Relaxed surfaces of Bi2Te2S (R-3m)

Miller indices refer to the conventional cell with roughly a = 4.2 Å, c = 29.7 Å. A slab's termination, or an adsorbate's site, needn't be the most stable one. Unless it was free, the lattice is the bulk crystal's, which may come from another functional.

A (0001) slab (4 Bi, 2 S and 4 Te atoms), relaxed in r2SCAN+rVV10:
10
Lattice="4.2555 0 0 -2.1277 3.6854 0 0 0 31.655" pbc="T T F"
Te 0 0 7.239
Bi 2.128 1.228 9.008
S 0 2.457 10.747
Bi 0 0 12.478
Te 2.128 1.228 14.255
Te 0 2.457 17.4
Bi 0 0 19.177
S 2.128 1.228 20.908
Bi 0 2.457 22.647
Te 0 0 24.416
